Relaxed structures from a DFT study of Pt on Mo's site at the 1/2⟨111⟩ 71° mixed dislocation in Mo (Im-3m)

They can include metastable forms and reference structures, such as a clean host or a free molecule. Learned potentials proposed many of the starting structures, and made any amorphous part.

The defect in the dipole's cell (Mo608Pt), relaxed in PBEsol with the first 414 atoms held:
609
Lattice="37.2058 0 -0.4518 1.2365 31.0146 0.4354 0 0 8.1315" pbc="T T T"
Mo 36.503 13.11 -0.17
Mo 25.064 1.937 -0.149
Mo 32.927 1.933 -0.083
Mo 28.993 4.07 -0.117
Mo 36.82 4.25 -0.085
Mo 21.181 4.267 -0.144
Mo 25.13 6.333 -0.12
Mo 32.86 6.316 -0.112
Mo 17.371 6.608 -0.111
Mo 28.992 8.49 -0.117
Mo 36.648 8.634 -0.127
Mo 21.357 8.67 -0.1
Mo 32.789 10.741 -0.128
Mo 25.204 10.775 -0.101
Mo 21.506 13.174 -0.055
Mo 13.905 9.036 0.001
Mo 17.725 11.089 -0.047
Mo 14.124 13.567 0.037
Mo 17.855 15.637 0.018
Mo 10.41 11.468 0.111
Mo 10.399 15.875 0.106
Mo 6.924 9.01 0.228
Mo 6.688 13.537 0.182
Mo 2.95 15.581 0.2
Mo 22.271 30.952 0.219
Mo 3.434 6.584 0.337
Mo 3.089 11.046 0.273
Mo 3.693 2.279 0.429
Mo 7.634 4.643 0.438
Mo 38.205 30.953 0.424
Mo 7.77 0.3 0.521
Mo 15.705 0.194 0.643
Mo 11.747 2.535 0.604
Mo 19.779 2.158 0.719
Mo 15.888 4.507 0.737
Mo 11.963 6.821 0.708
Mo 27.685 1.873 0.775
Mo 35.569 2.031 0.842
Mo 31.592 4.093 0.797
Mo 23.794 4.17 0.767
Mo 27.705 6.286 0.785
Mo 35.445 6.386 0.794
Mo 19.969 6.503 0.786
Mo 31.546 8.502 0.784
Mo 23.896 8.584 0.795
Mo 16.336 8.886 0.841
Mo 27.727 10.72 0.792
Mo 35.31 10.815 0.764
Mo 20.198 10.967 0.831
Mo 16.582 13.432 0.902
Mo 5.072 28.987 0.946
Mo 9.275 9.206 1.041
Mo 12.848 11.391 0.952
Mo 9.16 13.642 1.036
Mo 12.898 15.846 0.98
Mo 16.654 17.957 0.961
Mo 9.136 18.08 1.014
Mo 5.331 20.204 1.024
Mo 12.914 20.298 0.997
Mo 16.745 22.435 0.993
Mo 9.094 22.517 1.004
Mo 5.196 24.632 0.994
Mo 12.935 24.733 1.003
Mo 16.847 26.849 1.021
Mo 9.049 26.926 0.991
Mo 12.955 29.146 1.013
Mo 5.542 11.198 1.137
Mo 5.418 15.718 1.07
Mo 6.079 6.699 1.244
Mo 1.978 8.735 1.219
Mo 1.771 13.242 1.159
Mo 2.253 4.361 1.279
Mo 2.436 0.066 1.365
Mo 6.379 2.417 1.367
Mo 10.411 0.344 1.469
Mo 10.405 4.759 1.465
Mo 18.37 0.067 1.57
Mo 22.428 2.039 1.639
Mo 14.434 2.425 1.569
Mo 30.302 1.872 1.702
Mo 26.396 4.1 1.68
Mo 34.199 4.157 1.712
Mo 18.549 4.379 1.656
Mo 30.28 6.28 1.691
Mo 22.553 6.41 1.687
Mo 14.726 6.717 1.691
Mo 26.442 8.519 1.693
Mo 34.1 8.553 1.686
Mo 18.83 8.77 1.719
Mo 30.258 10.707 1.687
Mo 22.694 10.862 1.719
Mo 15.277 11.234 1.798
Mo 19.039 13.299 1.776
Mo 11.562 9.219 1.891
Mo 11.65 13.653 1.893
Mo 7.902 15.827 1.942
Mo 15.384 15.757 1.855
Mo 11.649 18.09 1.903
Mo 15.437 20.244 1.889
Mo 7.852 20.278 1.916
Mo 3.993 22.384 1.915
Mo 11.648 22.529 1.905
Mo 7.78 24.703 1.9
Mo 15.511 24.686 1.909
Mo 3.821 26.769 1.873
Mo 11.648 26.949 1.905
Mo 7.714 29.086 1.871
Mo 15.577 29.082 1.937
Mo 7.973 11.368 1.982
Mo 4.231 13.387 2.03
Mo 4.138 17.908 1.959
Mo 0.83 6.478 2.149
Mo 4.482 8.855 2.097
Mo 0.609 10.919 2.105
Mo 1.02 2.149 2.216
Mo 4.919 4.491 2.198
Mo 8.834 6.815 2.218
Mo 35.532 30.827 2.206
Mo 5.109 0.192 2.293
Mo 9.07 2.532 2.331
Mo 13.05 0.301 2.416
Mo 17.114 2.289 2.507
Mo 13.177 4.653 2.495
Mo 36.503 13.11 2.54
Mo 25.064 1.937 2.562
Mo 32.927 1.933 2.628
Mo 28.993 4.07 2.593
Mo 36.82 4.25 2.625
Mo 21.181 4.267 2.567
Mo 25.13 6.333 2.59
Mo 32.86 6.316 2.599
Mo 17.371 6.608 2.6
Mo 28.992 8.49 2.594
Mo 36.648 8.634 2.584
Mo 21.357 8.67 2.61
Mo 32.789 10.741 2.583
Mo 25.204 10.775 2.61
Mo 13.905 9.036 2.712
Mo 17.725 11.089 2.663
Mo 21.506 13.174 2.656
Mo 14.124 13.567 2.748
Mo 17.855 15.637 2.729
Mo 2.414 28.87 2.735
Mo 10.41 11.467 2.822
Mo 10.399 15.875 2.816
Mo 6.629 18.014 2.839
Mo 14.158 18.044 2.789
Mo 2.826 20.1 2.846
Mo 17.947 20.157 2.78
Mo 10.383 20.311 2.812
Mo 6.541 22.465 2.813
Mo 14.199 22.5 2.805
Mo 2.604 24.541 2.802
Mo 18.088 24.609 2.811
Mo 10.36 24.739 2.807
Mo 6.441 26.862 2.786
Mo 14.244 26.919 2.819
Mo 10.339 29.147 2.796
Mo 6.924 9.01 2.939
Mo 6.688 13.537 2.893
Mo 2.95 15.581 2.911
Mo 18.212 28.98 2.86
Mo 22.271 30.952 2.93
Mo 3.434 6.584 3.047
Mo 3.089 11.046 2.983
Mo 3.693 2.279 3.139
Mo 7.634 4.643 3.148
Mo 38.205 30.953 3.135
Mo 7.77 0.3 3.232
Mo 11.747 2.535 3.315
Mo 15.705 0.194 3.353
Mo 19.779 2.158 3.43
Mo 15.888 4.507 3.448
Mo 11.963 6.821 3.419
Mo 27.685 1.873 3.485
Mo 31.592 4.093 3.508
Mo 23.794 4.17 3.477
Mo 27.705 6.286 3.495
Mo 35.445 6.386 3.505
Mo 19.969 6.503 3.497
Mo 31.546 8.502 3.495
Mo 23.896 8.584 3.505
Mo 27.727 10.72 3.502
Mo 35.31 10.815 3.475
Mo 20.198 10.967 3.542
Mo 35.569 2.031 3.553
Mo 16.336 8.886 3.552
Mo 16.582 13.432 3.612
Mo 12.848 11.391 3.662
Mo 9.16 13.642 3.746
Mo 12.898 15.846 3.691
Mo 16.654 17.957 3.672
Mo 9.136 18.08 3.725
Mo 5.331 20.204 3.735
Mo 12.914 20.298 3.707
Mo 16.745 22.435 3.704
Mo 9.094 22.517 3.714
Mo 5.196 24.632 3.704
Mo 12.935 24.733 3.714
Mo 16.847 26.849 3.732
Mo 9.049 26.926 3.701
Mo 5.072 28.987 3.657
Mo 12.955 29.146 3.724
Mo 9.274 9.205 3.752
Mo 5.542 11.198 3.848
Mo 5.418 15.718 3.78
Mo 1.978 8.735 3.929
Mo 1.771 13.242 3.869
Mo 2.253 4.361 3.99
Mo 6.079 6.699 3.954
Mo 2.436 0.066 4.075
Mo 6.379 2.417 4.078
Mo 10.411 0.344 4.179
Mo 10.405 4.759 4.176
Mo 18.37 0.067 4.28
Mo 22.428 2.039 4.349
Mo 14.434 2.425 4.279
Mo 30.302 1.872 4.413
Mo 26.396 4.1 4.39
Mo 34.199 4.157 4.423
Mo 18.549 4.379 4.367
Mo 30.28 6.28 4.402
Mo 22.553 6.41 4.398
Mo 14.726 6.717 4.402
Mo 26.442 8.519 4.404
Mo 34.1 8.553 4.396
Mo 18.83 8.77 4.429
Mo 30.258 10.707 4.397
Mo 22.694 10.862 4.429
Mo 15.277 11.234 4.509
Mo 19.039 13.299 4.487
Mo 11.562 9.219 4.602
Mo 11.65 13.653 4.603
Mo 15.384 15.757 4.565
Mo 11.649 18.09 4.613
Mo 15.437 20.244 4.6
Mo 7.852 20.278 4.627
Mo 3.993 22.384 4.626
Mo 11.648 22.529 4.616
Mo 7.78 24.703 4.61
Mo 15.511 24.686 4.619
Mo 3.821 26.769 4.584
Mo 11.648 26.949 4.616
Mo 7.714 29.086 4.581
Mo 15.577 29.082 4.647
Mo 7.973 11.368 4.693
Mo 4.231 13.387 4.741
Mo 7.902 15.827 4.653
Mo 4.138 17.908 4.669
Mo 4.482 8.855 4.808
Mo 0.609 10.919 4.816
Mo 1.02 2.149 4.926
Mo 4.919 4.491 4.909
Mo 0.83 6.478 4.86
Mo 8.834 6.815 4.928
Mo 35.532 30.827 4.917
Mo 5.109 0.192 5.004
Mo 9.07 2.532 5.041
Mo 13.05 0.301 5.126
Mo 17.114 2.289 5.218
Mo 13.177 4.653 5.205
Mo 25.064 1.937 5.272
Mo 32.927 1.933 5.338
Mo 28.993 4.07 5.304
Mo 36.82 4.25 5.336
Mo 21.181 4.267 5.277
Mo 25.13 6.333 5.301
Mo 32.86 6.316 5.309
Mo 17.371 6.608 5.31
Mo 28.992 8.49 5.304
Mo 36.648 8.634 5.294
Mo 21.357 8.67 5.321
Mo 32.788 10.741 5.293
Mo 25.204 10.775 5.32
Mo 36.503 13.11 5.251
Mo 13.905 9.036 5.422
Mo 17.725 11.089 5.374
Mo 21.506 13.174 5.366
Mo 17.855 15.637 5.439
Mo 2.414 28.87 5.445
Mo 10.41 11.467 5.532
Mo 14.124 13.567 5.459
Mo 10.399 15.875 5.527
Mo 14.158 18.044 5.5
Mo 17.947 20.157 5.49
Mo 10.383 20.311 5.522
Mo 6.541 22.465 5.524
Mo 14.199 22.5 5.516
Mo 2.604 24.541 5.512
Mo 18.088 24.609 5.522
Mo 10.36 24.739 5.518
Mo 6.441 26.862 5.497
Mo 14.244 26.919 5.529
Mo 10.339 29.147 5.507
Mo 6.924 9.01 5.649
Mo 6.688 13.537 5.603
Mo 2.95 15.581 5.621
Mo 6.629 18.014 5.55
Mo 2.826 20.1 5.556
Mo 18.212 28.98 5.57
Mo 22.271 30.952 5.64
Mo 3.089 11.046 5.694
Mo 3.693 2.279 5.85
Mo 3.434 6.584 5.758
Mo 38.205 30.953 5.845
Mo 7.77 0.3 5.942
Mo 7.634 4.642 5.859
Mo 11.747 2.535 6.025
Mo 15.705 0.194 6.064
Mo 19.779 2.158 6.14
Mo 11.963 6.821 6.129
Mo 27.685 1.873 6.196
Mo 31.592 4.093 6.218
Mo 23.794 4.17 6.188
Mo 15.888 4.507 6.158
Mo 27.705 6.286 6.206
Mo 35.445 6.386 6.215
Mo 19.969 6.503 6.207
Mo 31.546 8.502 6.205
Mo 23.896 8.584 6.216
Mo 27.727 10.72 6.213
Mo 35.31 10.815 6.185
Mo 35.569 2.031 6.263
Mo 16.336 8.886 6.262
Mo 20.198 10.967 6.252
Mo 16.582 13.432 6.323
Mo 12.848 11.39 6.373
Mo 12.898 15.846 6.401
Mo 16.654 17.957 6.382
Mo 9.136 18.08 6.435
Mo 5.331 20.204 6.445
Mo 12.914 20.298 6.418
Mo 16.745 22.435 6.415
Mo 9.094 22.517 6.425
Mo 5.196 24.632 6.415
Mo 12.935 24.733 6.424
Mo 16.847 26.849 6.442
Mo 9.049 26.926 6.412
Mo 5.072 28.987 6.367
Mo 12.955 29.146 6.434
Mo 9.274 9.206 6.463
Mo 9.16 13.642 6.457
Mo 5.418 15.718 6.491
Mo 1.978 8.735 6.64
Mo 5.542 11.198 6.558
Mo 1.771 13.242 6.58
Mo 2.253 4.361 6.7
Mo 6.079 6.699 6.665
Mo 2.436 0.066 6.786
Mo 6.379 2.417 6.789
Mo 10.411 0.344 6.89
Mo 10.405 4.758 6.887
Mo 18.37 0.067 6.991
Mo 14.434 2.425 6.99
Mo 30.302 1.872 7.124
Mo 22.428 2.039 7.06
Mo 26.396 4.1 7.101
Mo 34.199 4.157 7.134
Mo 18.549 4.379 7.078
Mo 30.28 6.28 7.113
Mo 22.553 6.41 7.109
Mo 14.726 6.717 7.113
Mo 26.442 8.519 7.115
Mo 34.1 8.553 7.107
Mo 18.83 8.77 7.14
Mo 30.258 10.707 7.108
Mo 22.694 10.862 7.14
Mo 15.277 11.234 7.22
Mo 19.039 13.299 7.198
Mo 11.562 9.219 7.313
Mo 11.65 13.653 7.314
Mo 15.384 15.757 7.276
Mo 11.649 18.09 7.324
Mo 15.437 20.244 7.311
Mo 7.852 20.278 7.338
Mo 3.993 22.384 7.337
Mo 11.648 22.529 7.327
Mo 7.78 24.703 7.321
Mo 15.511 24.686 7.33
Mo 3.821 26.769 7.295
Mo 11.648 26.949 7.327
Mo 7.714 29.086 7.292
Mo 7.973 11.368 7.404
Mo 7.902 15.827 7.364
Mo 4.138 17.908 7.38
Mo 15.577 29.082 7.358
Mo 4.482 8.855 7.519
Mo 0.609 10.919 7.527
Mo 4.231 13.387 7.452
Mo 1.02 2.149 7.637
Mo 4.919 4.491 7.62
Mo 0.83 6.478 7.571
Mo 8.834 6.815 7.639
Mo 35.532 30.827 7.627
Mo 5.109 0.192 7.715
Mo 13.05 0.301 7.837
Mo 9.07 2.532 7.752
Mo 17.114 2.289 7.929
Mo 13.177 4.653 7.916
Mo 14.158 18.044 8.211
Mo 17.947 20.157 8.201
Mo 10.383 20.311 8.233
Mo 6.541 22.465 8.235
Mo 14.199 22.5 8.227
Mo 2.604 24.541 8.223
Mo 18.088 24.609 8.233
Mo 10.36 24.739 8.229
Mo 6.441 26.862 8.208
Mo 14.244 26.919 8.24
Mo 2.414 28.87 8.156
Mo 10.339 29.147 8.218
Mo 6.629 18.014 8.261
Mo 2.826 20.1 8.267
Mo 18.212 28.98 8.281
Mo 32.737 15.199 -0.156
Mo 28.993 12.931 -0.116
Mo 25.256 15.258 -0.071
Mo 21.599 17.716 0.007
Mo 21.804 22.249 0.063
Mo 25.929 24.283 0.089
Mo 22.098 26.638 0.13
Mo 26.215 28.583 0.225
Mo 30.263 26.256 0.346
Mo 30.229 30.675 0.325
Mo 34.268 28.608 0.427
Mo 34.581 24.327 0.555
Mo 35.22 15.306 0.718
Mo 35.09 19.828 0.651
Mo 31.505 12.941 0.773
Mo 23.986 13.06 0.825
Mo 27.743 15.172 0.803
Mo 31.478 17.386 0.751
Mo 27.767 19.599 0.84
Mo 31.388 21.867 0.778
Mo 20.319 15.508 0.893
Mo 24.057 17.583 0.877
Mo 24.296 22.125 0.928
Mo 20.44 20.05 0.952
Mo 1.454 22.282 1.024
Mo 20.673 24.516 0.998
Mo 24.768 26.498 1.049
Mo 1.185 26.658 0.963
Mo 1.662 17.777 1.082
Mo 20.865 28.86 1.069
Mo 24.939 30.82 1.147
Mo 28.817 24.201 1.168
Mo 28.899 28.476 1.197
Mo 32.872 30.721 1.271
Mo 33.02 26.387 1.37
Mo 36.952 28.743 1.362
Mo 37.548 19.974 1.518
Mo 37.212 24.436 1.454
Mo 37.69 15.439 1.588
Mo 33.947 17.493 1.606
Mo 33.715 22.019 1.57
Mo 26.483 12.973 1.707
Mo 34.011 13.007 1.659
Mo 30.242 15.149 1.68
Mo 26.508 17.434 1.745
Mo 30.212 19.583 1.652
Mo 26.758 21.962 1.706
Mo 22.784 15.378 1.766
Mo 19.133 17.843 1.841
Mo 22.913 19.926 1.826
Mo 19.283 22.349 1.886
Mo 23.279 24.407 1.89
Mo 19.462 26.752 1.93
Mo 27.48 26.349 2.02
Mo 23.534 28.724 1.993
Mo 27.591 30.714 2.088
Mo 31.578 28.491 2.18
Mo 31.809 24.206 2.316
Mo 35.729 26.532 2.308
Mo 36.151 22.167 2.409
Mo 36.405 17.637 2.47
Mo 32.657 19.668 2.515
Mo 28.992 12.931 2.595
Mo 32.737 15.2 2.555
Mo 25.256 15.257 2.641
Mo 28.992 17.369 2.598
Mo 29.075 21.833 2.592
Mo 21.601 17.717 2.717
Mo 25.356 19.779 2.684
Mo 21.805 22.248 2.771
Mo 25.941 24.288 2.795
Mo 22.098 26.638 2.839
Mo 26.216 28.581 2.938
Mo 30.229 30.674 3.036
Mo 30.257 26.272 3.064
Mo 34.266 28.606 3.138
Mo 34.569 24.322 3.263
Mo 35.221 15.305 3.427
Mo 35.088 19.83 3.364
Mo 31.504 12.941 3.483
Mo 23.987 13.061 3.535
Mo 27.741 15.17 3.514
Mo 31.473 17.396 3.454
Mo 27.787 19.623 3.533
Mo 31.338 21.81 3.487
Mo 20.319 15.508 3.603
Mo 24.057 17.579 3.587
Mo 24.313 22.127 3.625
Mo 20.439 20.05 3.661
Mo 1.457 22.282 3.734
Mo 20.674 24.516 3.707
Mo 1.185 26.658 3.673
Mo 1.661 17.777 3.793
Mo 24.767 26.5 3.759
Mo 20.865 28.859 3.779
Mo 28.737 24.213 3.855
Mo 28.901 28.479 3.907
Mo 24.94 30.819 3.858
Mo 32.873 30.722 3.982
Mo 33.016 26.38 4.077
Mo 36.952 28.742 4.072
Mo 37.547 19.974 4.228
Mo 37.211 24.435 4.166
Mo 37.689 15.44 4.299
Mo 33.946 17.491 4.316
Mo 33.691 22.021 4.287
Mo 26.484 12.974 4.419
Mo 34.011 13.009 4.369
Mo 30.242 15.147 4.389
Mo 30.218 19.564 4.377
Mo 26.726 21.962 4.445
Mo 22.783 15.379 4.478
Mo 26.52 17.457 4.456
Mo 22.91 19.926 4.534
Mo 19.134 17.843 4.551
Mo 19.283 22.349 4.596
Mo 23.276 24.41 4.599
Mo 19.462 26.752 4.641
Mo 27.492 26.346 4.741
Mo 23.533 28.724 4.704
Mo 27.593 30.713 4.8
Mo 31.576 28.491 4.89
Mo 31.832 24.199 5.026
Mo 35.731 26.533 5.016
Mo 36.155 22.165 5.115
Mo 36.404 17.636 5.18
Mo 32.653 19.668 5.232
Mo 28.992 12.93 5.305
Mo 32.738 15.198 5.263
Mo 25.255 15.258 5.349
Mo 28.99 17.366 5.309
Mo 29.031 21.781 5.283
Mo 21.6 17.717 5.427
Mo 25.353 19.772 5.392
Mo 21.807 22.248 5.479
Mo 25.933 24.304 5.505
Mo 22.098 26.637 5.549
Mo 26.217 28.58 5.65
Mo 30.231 30.674 5.747
Mo 30.253 26.249 5.777
Mo 34.266 28.606 5.847
Mo 34.577 24.324 5.973
Mo 35.221 15.305 6.139
Mo 35.086 19.829 6.073
Mo 31.506 12.941 6.194
Mo 23.987 13.061 6.246
Mo 27.742 15.173 6.223
Mo 31.483 17.372 6.165
Mo 31.299 21.835 6.222
Mo 20.319 15.507 6.313
Mo 24.056 17.58 6.298
Mo 27.79 19.639 6.264
Mo 24.27 22.124 6.337
Mo 20.438 20.05 6.372
Mo 1.455 22.283 6.444
Mo 20.672 24.516 6.418
Mo 1.185 26.658 6.384
Mo 1.662 17.777 6.504
Mo 24.768 26.5 6.473
Mo 20.864 28.859 6.49
Mo 28.733 24.128 6.56
Mo 28.902 28.473 6.619
Mo 24.939 30.82 6.569
Mo 32.872 30.721 6.692
Mo 33.026 26.389 6.783
Mo 36.952 28.743 6.783
Mo 37.546 19.974 6.938
Mo 37.211 24.435 6.875
Mo 37.689 15.439 7.009
Mo 33.946 17.495 7.029
Mo 33.696 22.021 6.982
Mo 26.483 12.974 7.129
Mo 34.012 13.007 7.08
Mo 30.241 15.148 7.101
Mo 30.233 19.53 7.079
Mo 26.642 21.983 7.129
Mo 22.783 15.379 7.188
Mo 26.514 17.447 7.16
Mo 22.908 19.923 7.246
Mo 19.134 17.843 7.262
Mo 19.284 22.349 7.307
Mo 23.27 24.412 7.313
Mo 27.496 26.326 7.449
Mo 19.462 26.752 7.351
Mo 23.533 28.724 7.414
Mo 27.593 30.712 7.509
Mo 31.577 28.489 7.601
Mo 31.884 24.224 7.724
Mo 35.731 26.534 7.727
Mo 36.153 22.166 7.825
Mo 36.406 17.636 7.89
Mo 32.65 19.676 7.944
Mo 28.989 17.363 8.021
Pt 29.023 21.774 8
Mo 25.354 19.777 8.101
